Relaxed structures: amorphous Sb19Ge12Te38Se31

A learned potential made each cell by melting and quenching, and DFT then relaxed it at 0 K.

A cell of the glass, with its volume free (Ge12Sb18Se30Te37), relaxed in r2SCAN+rVV10:
97
Lattice="14.7497 0 0 0 14.7497 0 0 0 14.7497" pbc="T T T"
Te 14.092 5.888 0.016
Se 13.086 13.127 0.048
Te 5.239 7.796 0.058
Sb 11.102 9.765 0.082
Te 11.308 6.01 0.34
Se 12.973 2.181 0.618
Se 9.522 0.454 0.677
Sb 5.761 4.75 0.923
Se 8.275 6.091 0.92
Sb 9.2 3.135 1.027
Te 1.31 9.46 1.083
Se 3.364 3.26 1.228
Te 5.198 14.194 1.15
Te 3.326 12.212 1.531
Se 9.998 11.438 1.756
Se 6.908 2.471 1.97
Se 0.598 14.372 2.215
Te 11.336 7.691 2.67
Ge 13.72 1.297 2.766
Ge 11.961 12.568 2.764
Sb 13.692 5.432 2.938
Te 7.326 9.685 2.87
Te 1.276 7.076 3.012
Te 4.874 8.371 3.338
Sb 8.78 6.587 3.433
Te 14.098 10.783 3.506
Te 5.451 5.675 3.624
Te 10.278 4.021 3.681
Te 0.526 3.127 3.786
Te 11.401 0.793 3.887
Ge 0.57 13.009 4.2
Sb 6.718 14.343 4.575
Te 4.492 1.39 4.764
Se 2.746 12.369 4.924
Ge 8.188 9.841 5.384
Te 8.17 3.529 5.517
Te 11.366 11.707 5.475
Sb 0.776 7.851 5.731
Se 13.421 6.324 5.839
Se 10.008 8.436 5.855
Se 8.859 12.063 6.071
Se 14.618 14.305 6.069
Te 8.531 0.943 6.336
Te 2.747 5.956 6.283
Sb 12.053 14.507 6.432
Se 5.792 12.894 6.546
Se 6.371 9.009 6.643
Sb 3.565 14.218 6.648
Sb 14.671 4.138 6.852
Se 12.363 2.943 7.079
Te 5.307 3.647 7.225
Sb 8.026 7.144 7.498
Te 14.11 10.555 7.526
Te 3.326 9.301 8.596
Se 5.688 1.65 8.739
Se 1.686 2.221 8.824
Se 10.626 6.085 8.765
Ge 2.945 6.525 8.913
Te 5.71 5.815 9.058
Se 10.442 10.017 9.159
Se 9.752 2.373 9.347
Te 14.641 5.761 9.316
Te 13.223 12.525 9.303
Sb 12.197 8.091 9.479
Ge 1.121 10.41 9.478
Sb 11.847 3.891 9.591
Ge 8.53 8.679 9.685
Te 1.146 13.031 9.914
Te 6.764 10.589 10.055
Se 8.108 14.345 10.386
Ge 0.91 3.697 10.532
Sb 3.778 1.711 10.588
Se 4.343 13.837 10.704
Sb 3.067 8.322 11.537
Sb 8.732 11.912 11.644
Te 0.321 9.283 11.693
Ge 9.348 7.678 11.828
Sb 9.486 1.858 11.866
Se 14.09 2.592 11.888
Ge 6.322 14.372 11.936
Se 11.725 7.789 12.041
Se 11.571 0.326 12.114
Te 2.718 4.564 12.193
Te 5.75 6.737 12.233
Te 8.468 5.267 12.323
Se 10.904 4.165 12.448
Te 4.353 10.695 12.429
Te 5.913 2.059 12.904
Te 12.209 11.598 12.947
Se 2.099 0.664 13.491
Se 7.091 12.776 13.507
Te 8.515 9.39 13.652
Te 2.088 11.591 13.818
Sb 0.961 3.074 13.959
Se 2.649 7.623 14.381
Ge 11.675 0.327 14.478
Ge 3.989 1.397 14.673

A cell of the glass, with its volume free (Ge12Sb20Se32Te39), relaxed in r2SCAN+rVV10:
103
Lattice="15.0949 0 0 0 15.0949 0 0 0 15.0949" pbc="T T T"
Sb 1.406 7.9 0.24
Se 14.078 10.77 0.303
Sb 7.844 13.319 0.539
Te 3.688 14.066 0.499
Te 1.476 5.043 0.563
Te 0.674 1.296 0.805
Sb 7.873 8.537 0.866
Se 3.897 7.826 1.071
Se 10.335 12.661 1.071
Se 12.108 5.256 1.386
Ge 11.575 2.931 1.725
Se 8.662 6.171 1.72
Se 5.079 4.29 1.944
Se 6.655 11.714 2.209
Se 9.267 2.597 2.252
Sb 0.866 12.731 2.31
Ge 14.971 3.278 2.452
Sb 13.364 9.708 2.575
Sb 2.97 5.434 3.012
Ge 6.742 5.623 3.014
Se 7.006 0.389 3.159
Te 0.789 8.57 3.38
Te 2.516 10.765 3.556
Se 13.772 12.006 3.622
Sb 9.669 0.487 3.669
Te 12.828 1.972 3.759
Sb 11.864 6.339 3.764
Se 1.929 3.191 3.942
Ge 6.603 13.316 3.949
Se 6.003 7.684 3.955
Sb 3.505 0.573 4.155
Se 14.351 5.669 4.321
Te 9.6 9.554 4.332
Te 0.904 14.653 4.387
Se 7.179 4.093 4.735
Se 4.404 13.176 4.778
Se 10.874 4.442 5.228
Ge 8.012 7.765 5.295
Se 8.296 12.671 5.54
Ge 8.798 5.446 5.832
Se 9.438 1.297 6.194
Te 11.748 12.31 6.434
Te 4.132 5.139 6.554
Te 3.794 9.235 6.64
Te 14.881 6.213 6.807
Se 11.976 8.004 6.883
Te 3.296 1.172 6.96
Sb 1.466 3.785 7.027
Te 12.753 0.827 7.058
Sb 10.257 9.923 7.123
Ge 8.541 14.406 7.214
Se 7.272 8.795 7.315
Se 15.049 10.136 7.255
Te 5.597 2.613 7.513
Sb 5.305 12.086 7.461
Sb 14.353 12.619 7.579
Ge 2.127 10.541 8.106
Se 2.867 12.8 8.112
Te 0.114 0.999 8.24
Te 11.805 3.041 8.435
Te 8.396 4.912 8.361
Te 6.285 14.854 8.448
Te 3.517 7.019 8.539
Te 10.18 13.363 9.016
Sb 11.713 6.578 9.147
Sb 7.458 7.344 9.481
Te 1.941 4.412 9.812
Te 6.236 11.128 10.058
Se 14.185 12.212 10.127
Te 14.106 7.752 10.202
Se 2.3 9.642 10.326
Sb 3.746 2.28 10.539
Sb 13.624 2.671 10.532
Te 9.933 8.398 10.455
Te 9.14 1.906 10.75
Sb 14.969 14.495 11.135
Se 12.585 0.417 11.329
Ge 3.979 11.116 11.253
Te 5.461 4.35 11.382
Te 8.853 14.296 11.363
Se 3.066 13.335 11.511
Te 11.881 4.607 11.898
Ge 7.183 2.611 12.356
Te 14.34 5.977 12.388
Te 11.672 11.603 12.436
Te 2.405 7.227 12.603
Se 2.196 1.927 12.656
Te 5.923 0.435 12.927
Te 8.83 5.781 12.878
Te 13.324 9.528 13.245
Te 6.743 7.632 13.412
Te 4.534 10.374 13.672
Ge 2.119 13.092 13.695
Se 14.935 13.646 13.661
Se 7.804 11.454 13.771
Te 14.186 2.684 14.09
Se 8.042 3.775 14.263
Sb 4.238 5.873 14.307
Se 2.087 10.773 14.268
Ge 10.071 11.073 14.4
Sb 3.904 1.637 14.577
Te 11.74 1.595 14.612
Se 10.306 8.778 15.086

A cell of the glass, with its volume free (Ge12Sb18Se30Te37), relaxed in r2SCAN+rVV10:
97
Lattice="14.7582 0 0 0 14.7582 0 0 0 14.7582" pbc="T T T"
Ge 7.41 4.85 0.054
Te 13.336 10.226 0.077
Sb 5.112 12.069 0.383
Te 7.798 10.504 0.558
Te 2.536 3.434 0.996
Sb 1.169 8.406 1.012
Se 12.417 14.48 0.994
Ge 12.534 5.751 1.114
Sb 10.452 12.695 1.129
Se 7.265 6.923 1.235
Te 3.402 14.359 1.185
Se 6.755 2.923 1.299
Se 12.193 3.397 1.417
Sb 0.044 11.995 1.785
Se 10.714 7 2.074
Te 3.61 7.317 2.292
Se 14.196 6.581 2.648
Te 0.28 1.211 2.836
Se 5.231 11.441 2.988
Se 1.033 9.933 3.126
Se 9.306 13.945 3.139
Sb 12.528 8.731 3.17
Te 9.244 3.719 3.331
Te 3.525 4.412 3.34
Ge 4.047 13.389 3.457
Sb 12.583 14.671 3.599
Se 9.676 10.112 3.656
Se 13.207 12.115 3.836
Te 11.97 3.349 3.993
Sb 6.434 6.551 4.567
Te 5.682 0.268 4.717
Ge 9.612 12.229 4.734
Se 6.377 9.141 4.814
Ge 1.494 0.431 4.971
Se 2.243 12.954 4.963
Se 9 6.686 5.18
Te 3.559 2.132 5.345
Se 7.64 3.285 5.251
Te 1.837 6.107 5.786
Te 12.064 8.296 5.936
Te 3.701 9.665 5.955
Sb 8.755 9.175 6.058
Se 7.667 12.087 6.126
Sb 13.206 5.678 6.263
Te 0.824 3.454 6.549
Te 11.442 12.65 6.543
Se 0.035 0.635 6.787
Se 8.733 0.766 7.001
Se 11.134 4.175 6.951
Se 5.615 6.217 7.001
Te 0.952 9.772 6.973
Sb 7.866 4.923 7.341
Te 4.802 14.386 7.673
Ge 1.258 7.304 7.975
Sb 9.153 13.193 8.098
Ge 6.888 1.078 8.445
Se 5.997 3.234 8.355
Ge 4.343 9.4 8.485
Te 6.903 9.768 8.866
Te 13.719 6.575 8.974
Sb 12.044 3.241 9.288
Ge 1.172 10.844 9.406
Te 1.43 3.576 9.468
Te 10.521 10.079 9.534
Se 14.459 12.675 9.501
Te 11.65 0.361 9.64
Te 3.21 7.388 9.73
Se 3.467 11.286 9.719
Sb 0.692 0.644 9.806
Te 10.171 7.348 9.76
Se 9.57 3.572 10.044
Sb 7.356 7.279 10.071
Te 3.493 14.657 10.329
Se 7.511 0.286 10.662
Ge 9.617 1.391 10.995
Sb 4.123 2.654 11.069
Te 0.142 9.332 11.266
Te 10.026 11.48 11.923
Se 5.779 12.074 12.106
Sb 13.784 11.742 12.204
Te 1.772 3.769 12.542
Se 7.173 8.392 12.458
Te 0.26 0.702 12.746
Te 12.749 3.404 12.662
Ge 7.581 10.83 12.719
Te 2.083 6.565 13.005
Te 1.409 12.944 13.143
Se 4.766 1.153 13.177
Se 5.622 4.837 13.182
Te 12.85 6.112 13.288
Te 10.306 1.484 13.503
Se 9.448 5.121 13.726
Te 8.712 13.915 14.034
Te 3.101 10.1 14.132
Sb 4.484 7.522 14.313
Sb 9.227 7.727 14.433
Ge 4.852 3.011 14.603

A cell of the glass, with its volume free (Ge12Sb20Se32Te39), relaxed in r2SCAN+rVV10:
103
Lattice="15.1397 0 0 0 15.1397 0 0 0 15.1397" pbc="T T T"
Te 1.251 1.798 0.138
Sb 12.799 14.044 0.081
Se 6.013 4.1 0.395
Te 1.549 4.499 0.384
Te 7.14 13.254 0.356
Se 3.79 7.222 0.857
Te 0.728 12.631 0.93
Se 10.278 3.625 1.022
Se 12.472 6.485 1.221
Ge 5.948 8.237 1.338
Te 14.186 1.309 1.735
Te 4.907 1.154 1.903
Sb 3.928 4.819 1.929
Se 7.814 6.923 1.945
Te 4.821 13.51 2.211
Te 8.428 11.644 2.286
Te 0.414 8.666 2.427
Te 2.123 10.88 2.516
Se 12.112 13.603 2.55
Ge 11.342 4.94 2.668
Te 8.447 1.214 2.776
Te 13.197 9.917 3.16
Se 5.429 9.288 3.402
Sb 14.612 14.092 3.437
Sb 7.47 13.579 4.135
Se 12.912 3.998 4.226
Se 2.732 13.951 4.225
Ge 3.767 0.911 4.269
Se 1.885 2.364 4.317
Se 9.716 5.519 4.3
Sb 7.441 7.8 4.375
Se 6.198 4.254 4.502
Sb 10.591 0.707 4.651
Te 2.615 6.333 4.706
Se 9.333 9.596 4.71
Ge 7.386 2.213 4.971
Te 14.342 11.119 5.39
Se 9.73 13.532 5.563
Ge 11.632 5.345 5.74
Te 5.902 11.545 5.685
Ge 2.175 4.106 5.885
Te 13.806 0.212 6.048
Te 5.613 0.69 6.123
Se 12.447 7.504 6.255
Se 9.286 2.216 6.357
Te 4.671 7.49 6.602
Ge 5.634 5.001 6.724
Te 2.737 10.403 6.774
Sb 8.382 10.63 6.928
Te 15.026 4.251 7.132
Sb 12.41 12.57 7.169
Sb 0.774 13.885 7.273
Se 3.809 3.602 7.574
Te 0.473 9.061 7.645
Se 11.199 4.458 7.864
Se 7.465 4.563 8.141
Te 5.571 12.799 8.166
Te 6.943 8.614 8.316
Se 11.424 10.253 8.271
Sb 11.345 7.012 8.573
Te 2.071 0.748 8.832
Se 14.294 12.674 8.956
Sb 2.321 5.886 9.077
Ge 0.364 2.655 9.164
Sb 4.297 10.506 9.285
Te 7.338 0.796 9.465
Te 9.954 13.532 9.524
Se 13.324 1.783 9.57
Sb 6.026 3.319 10.006
Se 13.363 6.249 9.984
Se 2.442 12.311 10.141
Te 1.582 8.489 10.205
Te 4.826 6.474 10.254
Sb 11.254 11.339 10.696
Te 1.32 4.157 11.117
Sb 13.959 8.53 11.056
Se 10.248 2.313 11.372
Sb 4.572 14.198 11.423
Te 9.104 9.674 11.549
Sb 8.901 0.088 11.662
Te 13.816 0.43 11.663
Te 6.115 11.815 11.809
Se 7.339 4.186 12.057
Ge 1.762 11.828 12.379
Se 14.541 11.597 12.455
Te 3.86 2.322 12.558
Sb 11.222 8.252 12.684
Ge 11.986 1.843 12.905
Te 4.134 6.665 12.93
Ge 5.321 4.393 13.322
Se 2.494 9.835 13.435
Te 5.973 0.659 13.48
Se 13.121 3.882 13.481
Se 9.808 6.246 13.469
Te 14.582 7.264 13.468
Te 2.838 13.829 13.654
Te 10.748 12.283 14.109
Sb 5.087 11.339 14.416
Se 10.85 0.557 14.56
Se 6.771 9.333 14.566
Sb 14.982 9.965 14.558
Ge 11.472 5.077 14.699
Te 11.757 9.885 15.052

A cell of the glass, with its volume free (Ge12Sb18Se30Te37), relaxed in r2SCAN+rVV10:
97
Lattice="14.6795 0 0 0 14.6795 0 0 0 14.6795" pbc="T T T"
Te 9.617 8.708 0.301
Se 2.715 10.414 0.252
Sb 6.956 1.446 0.413
Se 6.407 11.564 0.4
Sb 3.543 3.427 0.546
Ge 0.013 4.444 0.619
Te 0.952 13.61 0.687
Se 10.612 11.908 0.888
Te 8.632 6.236 1.046
Ge 5.002 9.568 1.044
Te 13.087 6.436 1.082
Sb 11.249 3.207 1.198
Ge 0.414 8.02 1.28
Se 14.015 10.122 1.388
Ge 10.338 14.098 1.692
Te 4.491 0.906 1.827
Te 4.7 5.637 2.129
Sb 8.323 11.317 2.187
Ge 1.554 11.366 2.272
Te 1.281 3.049 2.465
Te 8.189 2.957 2.655
Se 8.303 13.976 2.845
Te 12.579 14.394 3.02
Se 1.785 7.991 3.251
Te 6.745 8.404 3.303
Te 4.605 12.014 3.703
Te 12.003 2.293 3.831
Te 12.84 9.665 3.987
Sb 6.718 4.737 4.318
Sb 2.945 5.031 4.308
Te 11.24 5.663 4.356
Te 13.932 5.369 4.785
Ge 14.643 7.902 4.79
Sb 9.165 8.71 4.83
Sb 4.666 9.428 4.933
Te 4.694 2.82 4.959
Te 11.556 12.573 5.412
Te 2.327 0.476 5.526
Te 8.233 11.16 5.917
Te 6.5 14.505 6.122
Sb 14.522 13.924 6.212
Te 8.335 3.023 6.305
Se 4.536 6.427 6.279
Se 0.987 11.599 6.288
Sb 4.07 13.061 6.306
Te 11.894 9.793 6.799
Te 10.354 14.598 6.821
Se 1.052 8.219 6.871
Te 8.42 7.128 7.01
Se 6.142 10.092 6.955
Sb 10.507 5.201 7.091
Se 1.705 4.428 7.175
Se 13.316 2.525 7.264
Ge 14.393 10.057 7.59
Sb 4.365 4.264 7.705
Se 12.669 6.608 8.167
Ge 12.316 0.716 8.48
Te 7.22 3.983 8.635
Sb 0.831 2.524 8.669
Ge 6.365 14.599 8.715
Se 14.063 13.819 8.785
Se 4.222 0.728 9.206
Te 3.847 9.015 9.421
Se 10.657 12.186 9.56
Se 6.691 12.378 9.587
Se 8.305 0.917 9.755
Se 14.421 10.035 9.941
Ge 12.827 5.272 10.112
Se 10.826 3.904 10.241
Te 2.111 7.009 10.155
Sb 12.029 8.796 10.337
Ge 8.707 13.308 10.399
Te 4.056 5.113 10.504
Se 0.118 4.08 10.659
Te 8.572 7.926 10.694
Te 11.773 1.581 10.898
Te 2.528 12.692 11.4
Sb 5.045 2.008 11.553
Te 7.688 5.558 11.793
Se 12.93 6.899 11.841
Te 4.045 10.283 11.846
Ge 11.279 12.174 11.872
Te 13.145 13.815 12.548
Se 11.841 10.046 12.684
Se 9.19 13.014 12.71
Se 6.063 14.572 12.675
Te 2.487 1.543 12.797
Sb 7.79 9.624 12.923
Sb 0.474 11.836 13.174
Te 9.793 5.013 13.511
Te 5.647 7.963 13.599
Se 1.557 5.306 13.68
Se 6.054 3.559 13.859
Sb 3.733 13.966 14.032
Se 2.017 7.719 14.25
Se 13.353 2.76 14.316
Se 10.322 1.088 14.67

A cell of the glass, with its volume free (Ge12Sb20Se32Te39), relaxed in r2SCAN+rVV10:
103
Lattice="15.1356 0 0 0 15.1356 0 0 0 15.1356" pbc="T T T"
Ge 7.085 8.404 0.122
Se 5.769 10.362 0.1
Sb 6.697 2.651 0.165
Te 9.144 5.041 0.184
Se 4.219 3.299 0.537
Te 11.733 2.336 0.555
Sb 12.323 14.659 0.758
Se 6.18 0.216 0.937
Ge 8.464 14.698 0.911
Se 8.742 12.341 1.104
Te 9.271 8.913 1.427
Se 1.398 6.208 1.573
Te 5.702 6.825 1.672
Ge 14.574 7.555 1.721
Se 14.12 11.81 1.831
Te 12.44 6.09 1.882
Se 1.099 2.418 1.993
Ge 2.934 12.106 2.21
Se 5.171 12.833 2.646
Se 9.499 0.752 2.693
Sb 8.227 6.041 2.715
Sb 5.65 10.236 2.717
Sb 3.544 2.179 2.816
Se 3.092 9.878 3.059
Te 13.363 0.346 3.228
Ge 1.158 4.461 3.185
Se 1.936 13.796 3.541
Ge 14.726 13.335 3.574
Ge 13.61 10.47 3.737
Se 6.873 3.952 3.811
Se 15.022 8.595 3.819
Se 11.304 10.017 3.823
Sb 7.323 0.505 4.167
Se 3.259 4.352 4.237
Te 10.672 4.686 4.713
Se 14.485 4.866 4.693
Te 7.81 12.939 5.059
Se 0.636 1.145 5.518
Se 14.265 11.933 5.493
Ge 8.367 3.911 5.674
Sb 11.245 8.199 5.712
Te 8.447 8.748 5.798
Te 10.454 12.811 5.807
Te 11.821 2.334 6.075
Ge 14.386 2.93 6.145
Te 5.106 8.525 6.091
Se 4.172 0.306 6.166
Te 8.546 1.432 6.524
Sb 4.182 12.845 6.49
Te 1.472 6.792 6.838
Se 5.274 6.008 6.878
Sb 2.689 9.266 7.309
Te 14.396 8.363 7.517
Te 13.16 15 7.569
Te 4.047 3.264 7.826
Te 7.652 5.354 7.767
Se 11.666 9.885 7.838
Sb 2.118 0.869 7.851
Te 1.844 12.944 7.977
Te 12.637 5.982 8.323
Se 15.046 3.395 8.412
Sb 8.588 9.927 8.411
Te 10.837 13.725 8.438
Sb 5.886 1.098 8.644
Te 6.16 13.015 8.638
Te 10.6 3.91 9.061
Sb 3.561 5.688 9.435
Ge 11.462 8.032 9.374
Se 6.142 9.363 9.454
Sb 13.389 1.739 9.777
Se 9.164 7.893 9.867
Te 3.125 8.782 10.097
Se 3.83 0.562 10.243
Sb 4.05 13.086 10.541
Se 5.821 5.835 10.698
Te 0.321 8.132 10.717
Te 7.616 2.073 10.85
Se 0.432 0.767 10.882
Sb 12.098 11.638 11.421
Te 12.583 8.584 11.629
Te 14.924 11.836 11.583
Se 12.039 14.558 11.573
Te 10.02 4.639 11.705
Se 2.408 4.74 11.712
Te 8.438 11.856 11.67
Sb 6.309 9.891 12.011
Ge 14.312 14.304 12.156
Te 5.618 2.278 12.69
Te 12.55 5.157 12.702
Sb 4.596 5.472 12.926
Te 5.662 13.376 12.896
Se 7.57 7.763 13.027
Sb 0.914 6.976 13.264
Te 13.636 2.752 13.711
Te 3.416 8.087 13.76
Te 3.187 14.241 13.907
Se 9.482 14.976 13.91
Se 11.686 11.563 14.024
Ge 9.534 12.553 13.985
Te 14.844 14.985 14.636
Te 14.645 9.079 14.775
Te 2.178 11.876 14.849
Sb 10.966 7.201 14.903
